Relaxed surfaces of Sn2CdCu5Te4Se4 (P-42m)

Miller indices refer to the conventional cell with roughly a = 5.9 Å, c = 11.7 Å. A slab's termination, or an adsorbate's site, needn't be the most stable one. Unless it was free, the lattice is the bulk crystal's, which may come from another functional.

A (001) slab (1 Cd, 5 Cu, 4 Se, 2 Sn and 4 Te atoms), relaxed in PBEsol with the first 8 atoms held:
16
Lattice="5.8706 0 0 0 5.8706 0 0 0 26.1762" pbc="T T F"
Se 1.387 1.387 11.202
Se 4.484 4.484 11.202
Cu 2.935 0 12.376
Cu 0 2.935 12.376
Te 4.388 1.482 13.837
Te 1.482 4.388 13.837
Sn 0 0 15.681
Cd 2.935 2.935 15.681
Se 4.588 1.511 8.339
Se 1.283 4.36 8.339
Cu 2.935 0 8.453
Cu 0 0 9.727
Sn 2.935 2.935 9.718
Cu 0 2.935 17.436
Te 1.675 1.234 17.524
Te 4.196 4.637 17.524

A (001) slab (1 Cd, 5 Cu, 4 Se, 2 Sn and 4 Te atoms), relaxed in PBEsol with the first 6 atoms held:
16
Lattice="5.8706 0 0 0 5.8706 0 0 0 24.7153" pbc="T T F"
Se 1.387 1.387 11.202
Se 4.484 4.484 11.202
Cu 2.935 0 12.376
Cu 0 2.935 12.376
Te 4.388 1.482 13.837
Te 1.482 4.388 13.837
Cu 2.935 0 7.593
Cu 0 2.935 7.593
Se 4.554 1.317 8.3
Se 1.317 4.554 8.3
Sn 2.935 2.935 9.751
Cu 0 0 9.871
Sn 0 0 15.69
Cd 2.935 2.935 15.742
Te 1.441 1.441 17.485
Te 4.43 4.43 17.485

A (112) slab (4 Cd, 20 Cu, 16 Se, 8 Sn and 16 Te atoms), relaxed in PBEsol with the first 32 atoms held:
64
Lattice="8.3023 0 0 0 14.4249 0 0 0 25.8301" pbc="T T F"
Te 2.096 3.36 10.585
Te 6.206 3.36 10.585
Se 0 0.077 10.672
Se 2.19 10.92 10.829
Se 6.113 10.92 10.829
Se 4.151 14.37 10.859
Te 0 7.583 10.993
Te 4.151 7.559 11.027
Cu 2.076 0.971 11.441
Cu 6.227 0.971 11.441
Sn 0 4.868 11.646
Cd 4.151 4.868 11.646
Sn 0 12.081 11.646
Cu 4.151 12.081 11.646
Cu 2.076 8.765 11.851
Cu 6.227 8.765 11.851
Te 2.055 0.971 13.979
Te 6.247 0.971 13.979
Se 4.151 12.112 14.067
Se 1.961 8.531 14.224
Se 6.341 8.531 14.224
Se 0 11.981 14.254
Te 0 5.17 14.421
Te 4.151 5.193 14.388
Cu 2.076 13.007 14.836
Cu 6.227 13.007 14.836
Cd 0 2.479 15.041
Sn 4.151 2.479 15.041
Cu 0 9.691 15.041
Sn 4.151 9.691 15.041
Cu 2.076 6.376 15.245
Cu 6.227 6.376 15.245
Te 2.083 5.873 7.137
Te 6.219 5.873 7.137
Te 4.151 10.063 7.381
Se 4.151 2.51 7.499
Se 1.959 13.336 7.497
Se 6.344 13.336 7.497
Te 0 10.092 7.555
Se 0 2.379 7.658
Cu 2.033 3.466 8.042
Cu 6.269 3.466 8.042
Cd 0 7.4 8.159
Sn 4.151 7.381 8.204
Sn 4.151 0.035 8.257
Cu 0 0.119 8.262
Cu 2.104 11.156 8.45
Cu 6.198 11.156 8.45
Se 0 9.537 17.43
Te 1.907 13.018 17.414
Te 6.395 13.018 17.414
Se 2.07 6.207 17.599
Se 6.232 6.207 17.599
Cu 4.151 7.241 17.663
Se 4.151 9.584 17.67
Cu 2.046 10.559 17.705
Cu 6.256 10.559 17.705
Te 0 2.472 17.856
Te 4.151 2.718 17.899
Cu 1.985 3.937 17.893
Cu 6.318 3.937 17.893
Cd 4.151 14.406 17.922
Sn 0 7.34 18.934
Sn 0 14.273 19.148

A (101) slab (4 Cd, 20 Cu, 16 Se, 8 Sn and 16 Te atoms), relaxed in PBEsol with the first 24 atoms held:
64
Lattice="11.7412 0 0 0 13.1763 0 0 0 24.8914" pbc="T T F"
Se 1.387 2.012 10.572
Se 7.258 2.012 10.572
Cu 0 6.294 10.973
Cu 5.871 6.294 10.973
Cu 2.935 0.343 11.29
Cu 8.806 0.343 11.29
Se 4.484 4.553 11.836
Se 10.354 4.553 11.836
Te 1.482 11.551 11.966
Te 7.353 11.551 11.966
Cu 0 2.665 12.446
Cu 5.871 2.665 12.446
Cd 2.935 9.253 12.446
Cd 8.806 9.253 12.446
Te 1.482 6.955 12.925
Te 7.353 6.955 12.925
Se 4.484 0.776 13.055
Se 10.354 0.776 13.055
Cu 2.935 4.986 13.601
Cu 8.806 4.986 13.601
Cu 0 12.212 13.918
Cu 5.871 12.212 13.918
Se 1.387 3.317 14.32
Se 7.258 3.317 14.32
Te 0.851 9.644 7.41
Se 4.223 3.351 7.665
Te 7.712 10.081 7.655
Se 10.058 3.337 7.798
Cd 2.903 11.104 8.225
Cu 11.605 4.702 8.694
Cu 2.431 8.324 8.821
Cu 8.237 8.02 8.886
Cu 5.622 2.21 9.002
Se 7.182 5.973 9.053
Te 9.994 12.93 9.087
Cu 11.319 1.936 9.153
Se 1.596 6.065 9.192
Te 4.494 13.013 9.185
Sn 6.02 10.689 9.69
Sn 3.015 3.94 9.769
Sn 11.506 10.75 9.84
Sn 8.711 4.073 9.869
Te 10.264 8.256 10.34
Te 4.455 8.378 10.253
Te 10.325 10.128 14.638
Te 4.394 10.25 14.552
Sn 2.84 1.256 15.023
Sn 8.886 1.39 15.122
Sn 5.635 7.756 15.052
Sn 0.15 7.816 15.201
Cu 5.448 3.393 15.738
Te 10.364 5.493 15.707
Se 7.467 12.441 15.7
Te 4.123 5.576 15.805
Se 1.311 12.533 15.838
Cu 11.493 3.119 15.89
Cu 2.367 10.486 16.006
Cu 8.302 10.182 16.07
Cu 5.734 0.627 16.198
Cd 8.773 7.402 16.667
Se 4.188 1.993 17.093
Se 10.093 1.978 17.226
Te 1.841 8.425 17.236
Te 6.722 8.862 17.482

A (102) slab (3 Cd, 15 Cu, 12 Se, 6 Sn and 12 Te atoms), relaxed in PBEsol with the first 16 atoms held:
48
Lattice="5.8706 0 0 0 16.6435 0 0 0 25.3041" pbc="T T F"
Te 4.388 1.867 11.352
Cu 0 16.45 11.351
Sn 0 4.219 11.602
Se 4.484 10.557 11.584
Cu 0 12.541 11.602
Se 4.484 14.525 11.62
Te 4.388 6.572 11.852
Cu 0 8.632 11.853
Cu 2.935 14.379 13.431
Te 1.482 16.46 13.411
Se 1.387 12.568 13.586
Cd 2.935 2.149 13.682
Sn 2.935 10.47 13.682
Se 1.387 8.372 13.779
Cu 2.935 6.562 13.933
Te 1.482 4.481 13.953
Te 4.47 6.295 6.989
Sn 0.201 8.684 7.191
Te 4.103 10.67 7.445
Se 4.575 2.02 7.486
Se 4.505 14.599 7.486
Cu 5.375 4.136 7.824
Cu 5.409 16.64 8.159
Cu 5.468 12.613 8.272
Cu 3.013 1.914 9.202
Te 1.562 4.025 9.266
Cd 3.075 6.442 9.355
Se 1.462 0.102 9.497
Sn 2.941 14.554 9.498
Cu 3.016 10.608 9.727
Se 1.429 12.414 9.672
Te 1.419 8.64 9.757
Te 4.436 14.239 15.503
Se 4.459 6.446 15.723
Cu 5.854 8.365 15.736
Se 4.543 10.423 15.731
Cu 0.25 12.331 15.71
Sn 5.83 0.017 15.785
Cu 5.795 4.529 15.963
Te 4.378 2.405 16.054
Cu 2.621 10.15 16.971
Cd 2.419 14.24 17.391
Cu 2.321 2.267 17.461
Se 1.27 8.418 17.712
Se 1.366 4.336 17.801
Sn 2.982 6.434 17.959
Te 1.182 11.931 18.011
Te 1.372 0.056 18.169
